Relaxed point defects in Nb5In2 (C2/m)

Each is one defect in a periodic cell, named by the atoms that it adds and removes. Nearby atoms may have rearranged, and its site needn't be the most stable one. Unless it was free, the lattice is the bulk crystal's, which may come from another functional.

One interstitial H atom (HIn10Nb25), relaxed in r2SCAN with the lattice free:
36
Lattice="4.2191 1.7799 7.4421 5.8568 -1.7835 -7.4483 0.8157 7.1206 -7.444" pbc="T T T"
Nb 7.824 5.335 -11.769
Nb 4.742 5.337 -10.594
In 6.925 3.548 -9.551
Nb 4.013 3.556 -8.442
Nb 9.034 5.338 -8.374
Nb 5.89 1.773 -7.445
Nb 5.89 5.335 -7.444
Nb 7.764 3.552 -6.437
Nb 2.736 5.332 -6.445
Nb 7.761 7.117 -6.435
In 4.844 0.004 -5.336
In 4.854 3.546 -5.346
In 9.88 5.327 -5.338
In 4.852 7.117 -5.34
Nb 7.045 1.777 -4.293
Nb 2.009 3.555 -4.295
Nb 7.025 5.335 -4.281
Nb 8.96 3.552 -3.152
Nb 3.932 5.287 -3.161
Nb 3.927 1.78 -3.148
H 3.272 7.115 -2.895
In 6.107 0 -2.105
In 1.079 1.784 -2.098
In 6.117 3.55 -2.1
In 6.112 7.121 -2.097
Nb 3.196 0.001 -0.993
Nb 8.228 1.775 -0.991
Nb 3.194 3.56 -0.988
Nb 0.034 0.003 0.013
Nb 5.073 1.777 0.003
Nb 5.072 5.335 0.003
Nb 1.917 1.778 1.002
Nb 6.953 3.553 0.994
In 4.037 3.567 2.102
Nb 6.211 1.78 3.161
Nb 3.112 1.826 4.284
